Relaxed surfaces of HfTi5O12 (Cmmm)

Miller indices refer to the conventional cell with roughly a = 6.6 Å, b = 6.6 Å, c = 9.0 Å. A slab's termination, or an adsorbate's site, needn't be the most stable one. Unless it was free, the lattice is the bulk crystal's, which may come from another functional.

A (010) slab (4 Hf, 48 O and 20 Ti atoms), relaxed in r2SCAN:
72
Lattice="6.5744 0 0 0 9.0038 0 0 0 27.4295" pbc="T T F"
O 0 1.634 7.377
O 0 4.502 7.42
O 0 7.37 7.377
Hf 0 0 8.503
Ti 0 3.029 8.471
Ti 0 5.975 8.471
O 2.086 0 8.632
O 4.488 0 8.632
O 2.058 3.006 8.649
O 4.517 3.006 8.649
O 2.058 5.998 8.649
O 4.517 5.998 8.649
Ti 3.287 1.532 8.981
Ti 3.287 4.502 8.99
Ti 3.287 7.471 8.981
O 0 1.536 10.016
O 0 4.502 9.992
O 0 7.468 10.016
O 3.287 1.536 10.769
O 3.287 4.502 10.773
O 3.287 7.467 10.769
Ti 0 1.542 11.832
Ti 0 4.502 11.778
Ti 0 7.462 11.832
O 1.294 3.017 12.001
O 5.281 3.017 12.001
O 1.294 5.987 12.001
O 5.281 5.987 12.001
O 1.236 0 12.068
O 5.338 0 12.068
Ti 3.287 3.042 12.22
Ti 3.287 5.962 12.22
Hf 3.287 0 12.251
O 3.287 1.646 13.412
O 3.287 4.502 13.358
O 3.287 7.358 13.412
O 0 1.646 14.018
O 0 7.358 14.018
O 0 4.502 14.072
Hf 0 0 15.178
Ti 0 3.042 15.209
Ti 0 5.962 15.209
O 2.051 0 15.361
O 4.523 0 15.361
O 1.994 3.017 15.429
O 4.581 3.017 15.429
O 1.994 5.987 15.429
O 4.581 5.987 15.429
Ti 3.287 1.542 15.598
Ti 3.287 7.462 15.598
Ti 3.287 4.502 15.651
O 0 1.536 16.66
O 0 4.502 16.657
O 0 7.467 16.66
O 3.287 1.536 17.413
O 3.287 4.502 17.438
O 3.287 7.468 17.413
Ti 0 1.532 18.448
Ti 0 4.502 18.44
Ti 0 7.471 18.448
O 1.201 0 18.797
O 5.373 0 18.797
O 1.23 3.006 18.781
O 5.345 3.006 18.781
O 1.23 5.998 18.781
O 5.345 5.998 18.781
Hf 3.287 0 18.927
Ti 3.287 3.029 18.958
Ti 3.287 5.975 18.958
O 3.287 4.502 20.01
O 3.287 1.634 20.053
O 3.287 7.37 20.053

A (100) slab (4 Hf, 48 O and 20 Ti atoms), relaxed in r2SCAN:
72
Lattice="6.542 0 0 0 9.0038 0 0 0 27.4236" pbc="T T F"
O 0 0 7.378
O 0 3.027 7.425
O 0 5.977 7.425
Ti 0 1.496 8.439
Ti 0 7.508 8.439
Ti 0 4.502 8.47
O 2.011 1.598 8.572
O 4.531 1.598 8.572
O 2.037 4.502 8.631
O 4.505 4.502 8.631
O 2.011 7.405 8.572
O 4.531 7.405 8.572
Hf 3.271 0 8.91
Ti 3.271 3.043 8.977
Ti 3.271 5.961 8.977
O 0 0 9.873
O 0 3.004 9.985
O 0 5.999 9.985
O 3.271 0 10.835
O 3.271 3.004 10.765
O 3.271 6 10.765
Ti 0 3.047 11.773
Ti 0 5.957 11.773
Hf 0 0 11.868
O 1.319 1.59 12.035
O 5.223 1.59 12.035
O 1.285 4.502 12.009
O 5.257 4.502 12.009
O 1.319 7.414 12.035
O 5.223 7.414 12.035
Ti 3.271 1.531 12.21
Ti 3.271 4.502 12.218
Ti 3.271 7.472 12.21
O 3.271 0 13.347
O 3.271 3.026 13.335
O 3.271 5.977 13.335
O 0 0 14.077
O 0 3.026 14.088
O 0 5.977 14.088
Ti 0 1.531 15.214
Ti 0 4.502 15.205
Ti 0 7.472 15.214
O 1.952 1.59 15.389
O 4.59 1.59 15.389
O 1.986 4.502 15.415
O 4.556 4.502 15.415
O 1.952 7.414 15.389
O 4.59 7.414 15.389
Hf 3.271 0 15.555
Ti 3.271 3.047 15.651
Ti 3.271 5.957 15.651
O 0 0 16.589
O 0 3.004 16.658
O 0 6 16.658
O 3.271 3.004 17.438
O 3.271 5.999 17.438
O 3.271 0 17.551
Ti 0 3.043 18.446
Ti 0 5.961 18.446
Hf 0 0 18.514
O 1.234 4.502 18.793
O 5.308 4.502 18.793
O 1.26 1.598 18.851
O 5.282 1.598 18.851
O 1.26 7.405 18.851
O 5.282 7.405 18.851
Ti 3.271 1.496 18.985
Ti 3.271 4.502 18.954
Ti 3.271 7.508 18.985
O 3.271 0 20.045
O 3.271 3.027 19.998
O 3.271 5.977 19.998
